Relaxed point defects in Ti4AlC3 (P63/mmc)

Each is one defect in a periodic cell, named by the atoms that it adds and removes. Nearby atoms may have rearranged, and its site needn't be the most stable one. Unless it was free, the lattice is the bulk crystal's, which may come from another functional.

One interstitial Fe atom (Al14C42FeTi56), relaxed in LDA with the lattice free:
113
Lattice="6.0797 5.2556 0 1.5179 -7.8811 0 0 0 -23.1619" pbc="T T T"
Ti 1.535 -6.15 -21.987
Ti 3.053 -3.523 -21.987
Ti 6.092 -3.521 -21.99
Ti 1.536 -0.893 -21.989
Ti 4.575 -0.895 -21.987
Ti 3.055 1.732 -21.991
Ti 6.094 1.734 -21.988
C 1.535 -4.398 -20.67
C 4.573 -4.397 -20.67
C 3.054 -1.771 -20.669
C 6.094 -1.77 -20.67
C 1.536 0.855 -20.67
C 4.574 0.857 -20.668
C 6.095 3.484 -20.669
Ti 3.054 -5.273 -19.625
Ti 1.534 -2.646 -19.625
Ti 4.574 -2.646 -19.625
Ti 0.015 -0.019 -19.626
Ti 3.055 -0.018 -19.625
Ti 6.095 -0.018 -19.625
Ti 4.575 2.61 -19.626
Al 1.536 -6.149 -17.38
Al 3.055 -3.521 -17.38
Al 6.095 -3.52 -17.38
Al 1.536 -0.892 -17.38
Al 4.574 -0.892 -17.38
Al 3.055 1.735 -17.38
Al 6.095 1.736 -17.38
Ti 3.054 -5.273 -15.135
Ti 1.534 -2.646 -15.134
Ti 4.574 -2.646 -15.134
Ti 0.015 -0.019 -15.133
Ti 3.055 -0.018 -15.134
Ti 6.095 -0.018 -15.134
Ti 4.575 2.61 -15.133
C 1.535 -4.398 -14.09
C 4.573 -4.397 -14.09
C 3.054 -1.771 -14.09
C 6.094 -1.77 -14.09
C 1.536 0.855 -14.089
C 4.574 0.857 -14.091
C 6.095 3.484 -14.09
Ti 1.535 -6.15 -12.772
Ti 3.053 -3.523 -12.772
Ti 6.092 -3.521 -12.769
Ti 1.536 -0.893 -12.771
Ti 4.575 -0.895 -12.772
Ti 3.055 1.732 -12.769
Ti 6.094 1.734 -12.771
C 3.054 -5.275 -11.591
C 1.535 -2.646 -11.593
C 4.573 -2.647 -11.592
C 0.019 -0.019 -11.589
C 3.054 -0.021 -11.591
C 6.094 -0.019 -11.596
C 4.574 2.61 -11.592
Ti 1.532 -4.405 -10.415
Ti 4.568 -4.398 -10.409
Ti 3.054 -1.772 -10.414
Ti 6.099 -1.768 -10.407
Ti 1.542 0.853 -10.399
Ti 4.574 0.855 -10.411
Ti 6.093 3.493 -10.414
C 1.534 -6.142 -9.108
C 3.041 -3.53 -9.09
C 6.092 -3.51 -9.094
C 1.553 -0.893 -9.078
C 4.589 -0.904 -9.109
C 3.05 1.724 -9.089
C 6.081 1.733 -9.116
Ti 1.489 -2.657 -8.079
Ti 4.564 -2.654 -8.056
Ti 4.567 2.624 -8.074
Ti 3.038 -5.283 -8.03
Ti 0.023 0.007 -8.01
Ti 3.113 -0.049 -8.027
Ti 6.106 -0.023 -8.031
Al 1.525 -4.404 -5.799
Al 4.572 -4.321 -5.799
Al 2.656 -1.901 -5.799
Fe 7.213 -1.56 -5.799
Al 5.015 -1.285 -5.799
Al 1.872 0.896 -5.799
Al 4.616 1.217 -5.799
Al 5.957 3.69 -5.799
Ti 3.038 -5.283 -3.567
Ti 0.023 0.007 -3.587
Ti 3.113 -0.049 -3.57
Ti 6.106 -0.023 -3.566
Ti 1.489 -2.657 -3.518
Ti 4.564 -2.654 -3.542
Ti 4.567 2.624 -3.523
C 1.534 -6.142 -2.49
C 3.041 -3.53 -2.507
C 6.092 -3.51 -2.503
C 1.553 -0.893 -2.519
C 4.589 -0.904 -2.488
C 3.05 1.724 -2.509
C 6.081 1.733 -2.481
Ti 1.532 -4.405 -1.182
Ti 4.568 -4.398 -1.188
Ti 3.054 -1.772 -1.184
Ti 6.099 -1.768 -1.191
Ti 1.542 0.853 -1.198
Ti 4.574 0.855 -1.186
Ti 6.093 3.493 -1.184
C 3.054 -5.275 -0.006
C 1.535 -2.646 -0.005
C 4.573 -2.647 -0.006
C 0.019 -0.019 -0.009
C 3.054 -0.021 -0.006
C 6.094 -0.019 -0.002
C 4.574 2.61 -0.005
